Relaxed point defects in KPb2Cl5 (P21/c)

Each is one defect in a periodic cell, named by the atoms that it adds and removes. Nearby atoms may have rearranged, and its site needn't be the most stable one. Unless it was free, the lattice is the bulk crystal's, which may come from another functional.

Ba in place of one K atom (BaCl40K7Pb16, charge +1), loosely relaxed in r2SCAN:
64
Lattice="8.8627 -7.992 0.0107 8.8627 7.992 0.0107 -0.0068 0 12.5654" pbc="T T T"
Cl 6.877 -0.352 0.022
Cl 15.778 -0.325 0.038
Cl 1.999 0.316 0.007
Pb 6.615 -3.502 0.064
Pb 6.608 4.565 0.097
Cl 4.069 -2.59 1.037
Cl 12.924 -2.534 1.015
Cl 9.227 -2.681 1.266
Cl 9.229 5.291 1.308
Ba 4.518 0.419 2.051
Pb 0.027 0.002 2.168
Pb 9.019 0.024 2.197
K 13.392 0.407 2.155
Cl 6.837 -5.245 2.365
Cl 6.766 2.763 2.383
Cl 11.026 -5.451 2.754
Cl 10.908 2.449 2.77
Cl 6.695 -1.48 3.488
Cl 15.65 -1.518 3.538
Cl 2.202 -1.114 3.836
Cl 10.909 -1.229 3.932
Pb 8.788 -4.009 4.121
K 4.336 -3.646 4.152
K 13.197 -3.525 4.202
Pb 8.748 3.961 4.154
Cl 8.516 -6.689 5.02
Cl 8.475 1.29 5.031
Cl 4.81 1.398 5.138
Cl 13.665 1.412 5.266
Pb 11.131 0.524 6.222
Pb 2.275 0.554 6.204
Cl 10.844 -4.334 6.273
Cl 6.908 -3.661 6.282
Pb 6.603 -0.575 6.35
Cl 10.801 3.676 6.25
Cl 6.862 4.307 6.329
Pb 15.458 -0.54 6.373
Cl 4.065 -1.435 7.285
Cl 12.93 -1.416 7.331
Cl 9.243 6.683 7.529
Cl 9.236 -1.311 7.555
K 13.382 3.605 8.441
Pb 8.972 -4.025 8.517
K 4.51 3.639 8.503
Pb 8.943 3.977 8.499
Cl 6.767 1.228 8.644
Cl 15.683 1.224 8.664
Cl 2.088 1.522 9.066
Cl 10.91 1.534 9.055
Cl 6.798 -2.493 9.803
Cl 6.776 5.515 9.829
Cl 10.942 -2.769 10.196
Cl 10.901 5.226 10.216
K 4.335 -0.414 10.325
Pb 8.76 -0.005 10.31
Pb 17.62 -0.037 10.323
K 13.199 -0.371 10.438
Cl 8.488 -5.327 11.326
Cl 8.456 2.685 11.327
Cl 13.628 2.582 11.544
Cl 4.786 2.449 11.762
Pb 11.091 -4.469 12.504
Cl 10.808 0.336 12.532
Pb 11.071 3.439 12.487

Ba in place of one K atom (BaCl40K7Pb16, charge -1), relaxed in r2SCAN:
64
Lattice="8.8627 -7.992 0.0107 8.8627 7.992 0.0107 -0.0068 0 12.5654" pbc="T T T"
Pb 6.54 4.569 0.047
Pb 6.605 -3.453 0.073
Cl 12.853 -2.475 0.774
Cl 4.052 -2.541 0.966
Cl 9.201 -2.642 1.193
Cl 9.211 5.174 1.253
K 13.437 0.645 1.669
Ba 4.509 0.498 1.982
Pb 9.068 0.133 2.322
Cl 6.704 -5.077 2.418
Cl 6.48 2.887 2.368
Cl 11.104 -5.377 2.745
Cl 11.1 2.322 2.762
Pb 8.777 7.426 3.037
Cl 6.68 -1.4 3.422
Cl 14.837 -1.192 3.517
Cl 10.824 -1.311 3.902
Cl 2.708 -1.084 3.913
Pb 8.835 -3.975 4.009
K 4.407 -3.698 4.141
K 13.144 -3.561 4.237
Pb 8.789 4.417 4.185
Cl 8.474 1.163 5.033
Cl 8.528 -6.573 5.157
Cl 4.819 1.475 5.31
Cl 13.709 1.602 5.656
Cl 6.969 -3.59 6.225
Pb 11.166 0.559 6.175
Cl 10.808 3.753 6.239
Cl 10.833 -4.312 6.264
Pb 6.68 -0.552 6.32
Pb 15.562 -0.645 6.268
Pb 2.348 0.482 6.297
Cl 6.866 4.369 6.291
Cl 12.93 -1.454 7.222
Cl 4.085 -1.439 7.375
Cl 9.261 -1.32 7.556
Cl 9.281 6.674 7.661
K 13.455 3.519 8.368
K 4.52 3.587 8.404
Pb 8.97 -4.07 8.455
Pb 8.981 3.976 8.504
Cl 6.802 1.221 8.621
Cl 15.743 1.175 8.705
Cl 10.949 1.479 8.976
Cl 2.118 1.563 9.038
Cl 6.751 5.413 9.745
Cl 6.795 -2.506 9.772
Cl 10.924 -2.817 10.12
Cl 10.976 5.102 10.202
K 4.322 -0.444 10.342
K 13.228 -0.442 10.321
Pb 8.754 -0.045 10.302
Pb 17.625 -0.015 10.502
Cl 8.454 -5.308 11.317
Cl 8.473 2.65 11.285
Cl 13.644 2.545 11.544
Cl 4.78 2.499 11.589
Pb 11.059 -4.551 12.457
Cl 15.692 -0.426 12.462
Cl 6.825 -0.33 12.534
Cl 10.78 0.323 12.451
Cl 2.106 0.366 12.49
Pb 11.058 3.387 12.518

Ba in place of one K atom (BaCl40K7Pb16, atomic moments summing to 0.5 μB), relaxed in r2SCAN:
64
Lattice="8.8627 -7.992 0.0107 8.8627 7.992 0.0107 -0.0068 0 12.5654" pbc="T T T"
Cl 15.796 -0.421 0.027
Cl 2.029 0.332 0.003
Pb 6.548 4.548 0.009
Pb 6.602 -3.47 0.088
Cl 12.884 -2.476 0.821
Cl 4.044 -2.552 0.943
Cl 9.238 5.141 1.113
Cl 9.218 -2.672 1.239
K 13.399 0.583 1.814
Ba 4.54 0.495 2.014
Pb 9.037 0.053 2.259
Cl 6.693 -5.101 2.432
Cl 6.617 2.92 2.389
Cl 11.113 -5.383 2.75
Cl 10.998 2.423 2.748
Pb 8.834 7.467 2.719
Cl 6.7 -1.43 3.437
Cl 15.057 -1.219 3.593
Cl 10.811 -1.295 3.939
Cl 2.576 -1.095 3.902
Pb 8.835 -4.018 4.041
K 4.39 -3.647 4.136
Pb 8.792 4.225 4.091
K 13.16 -3.51 4.212
Cl 8.554 -6.711 5.032
Cl 8.466 1.256 5.01
Cl 4.834 1.46 5.239
Cl 13.667 1.614 5.632
Cl 6.986 -3.621 6.226
Pb 11.097 0.573 6.213
Cl 10.762 3.729 6.181
Cl 6.904 4.39 6.234
Cl 10.835 -4.345 6.27
Pb 6.647 -0.542 6.318
Pb 2.337 0.525 6.281
Pb 15.42 -0.502 6.421
Cl 4.099 -1.436 7.339
Cl 12.904 -1.443 7.275
Cl 9.249 -1.308 7.555
Cl 9.258 6.708 7.563
K 13.444 3.548 8.376
K 4.533 3.595 8.411
Pb 8.982 -4.044 8.493
Pb 8.949 4.024 8.454
Cl 6.785 1.23 8.604
Cl 15.699 1.198 8.745
Cl 10.94 1.52 8.998
Cl 2.121 1.542 9.076
Cl 6.747 5.47 9.749
Cl 6.803 -2.496 9.785
Cl 10.938 -2.813 10.149
Cl 10.953 5.153 10.172
Pb 8.745 -0.018 10.295
K 4.313 -0.46 10.374
K 13.206 -0.442 10.404
Pb 17.66 -0.016 10.501
Cl 8.479 -5.328 11.336
Cl 8.467 2.663 11.251
Cl 13.69 2.512 11.575
Cl 4.778 2.435 11.672
Pb 11.088 3.362 12.429
Pb 11.078 -4.541 12.485
Cl 10.779 0.311 12.477
Cl 6.875 -0.327 12.562
